Relaxed point defects in CoNb2N3 (P-62m)

Each is one defect in a periodic cell, named by the atoms that it adds and removes. Nearby atoms may have rearranged, and its site needn't be the most stable one. Unless it was free, the lattice is the bulk crystal's, which may come from another functional.

Mo in place of one Nb atom (Co16MoN48Nb31, net moment 29.9 μB), relaxed in r2SCAN:
96
Lattice="5.1271 -8.8804 0 -10.2542 0 0 0 0 -11.4135" pbc="T T T"
N -3.187 -8.876 -11.408
N 1.597 -6.123 -11.408
N -0.619 -4.442 -11.411
N -8.661 -2.755 -11.411
N -3.538 -2.762 -11.408
N -0.974 -1.683 -11.411
Nb -2.566 -7.399 -9.987
Nb 2.565 -7.399 -9.987
Nb -5.127 -5.92 -9.999
Nb 0 -5.922 -9.987
Nb -5.127 -2.963 -9.987
Nb 0 -2.96 -9.987
Nb -7.689 -1.479 -9.987
Nb -2.566 -1.479 -9.987
N -3.186 -8.879 -8.565
N 1.94 -8.879 -8.566
N -6.093 -7.2 -8.57
N -0.971 -7.201 -8.566
N -3.536 -6.117 -8.57
N 1.594 -6.122 -8.565
N -5.753 -4.444 -8.57
N -0.625 -4.441 -8.567
N -3.536 -2.76 -8.565
N 1.595 -2.761 -8.567
N -6.096 -1.681 -8.566
N -0.97 -1.679 -8.567
Co -2.563 -4.439 -8.386
Co 2.562 -4.441 -8.386
Co -5.127 0 -8.387
Co 0.001 -0.001 -8.386
Nb -2.566 -7.396 -7.133
Nb 2.569 -7.4 -7.133
Nb -5.127 -5.92 -7.133
Nb 0.001 -5.921 -7.133
Nb -5.13 -2.965 -7.133
Nb 0 -2.96 -7.133
Nb -7.691 -1.479 -7.133
Nb -2.564 -1.481 -7.133
Co -2.563 -4.439 -5.88
Co 2.562 -4.441 -5.88
Co -5.127 0 -5.879
Co 0.001 -0.001 -5.88
N -3.186 -8.879 -5.702
N 1.94 -8.879 -5.7
N -6.093 -7.2 -5.697
N -0.971 -7.201 -5.7
N -3.536 -6.117 -5.697
N 1.594 -6.122 -5.702
N -5.753 -4.444 -5.697
N -0.625 -4.441 -5.699
N -3.536 -2.76 -5.702
N 1.595 -2.761 -5.699
N -6.096 -1.681 -5.7
N -0.97 -1.679 -5.699
Nb -2.566 -7.399 -4.28
Nb 2.565 -7.399 -4.28
Nb -5.127 -5.92 -4.268
Nb 0 -5.922 -4.28
Nb -5.127 -2.963 -4.28
Nb 0 -2.96 -4.28
Nb -7.689 -1.479 -4.28
Nb -2.566 -1.479 -4.28
N -3.187 -8.876 -2.859
N 1.944 -8.874 -2.854
N -6.073 -7.211 -2.852
N -0.977 -7.2 -2.854
N -3.536 -6.094 -2.852
N 1.597 -6.123 -2.859
N -5.772 -4.456 -2.852
N -0.619 -4.442 -2.856
N -8.661 -2.755 -2.856
N -3.538 -2.762 -2.859
N -6.094 -1.686 -2.854
N -0.974 -1.683 -2.856
Co -2.557 -4.435 -2.682
Co 2.556 -4.437 -2.682
Co -5.127 0 -2.676
Co 0.001 -0.008 -2.682
Nb -2.592 -7.384 -1.427
Nb 2.592 -7.384 -1.427
Mo -5.127 -5.92 -1.427
Nb 0.002 -5.927 -1.427
Nb -5.127 -2.993 -1.427
Nb 0 -2.96 -1.427
Nb -7.685 -1.475 -1.427
Nb -2.571 -1.478 -1.427
Co -2.557 -4.435 -0.171
Co 2.556 -4.437 -0.171
Co -5.127 0 -0.177
Co 0.001 -0.008 -0.171
N 1.944 -8.874 0
N -6.073 -7.211 -0.001
N -0.977 -7.2 0
N -3.536 -6.094 -0.001
N -5.772 -4.456 -0.001
N -6.094 -1.686 0
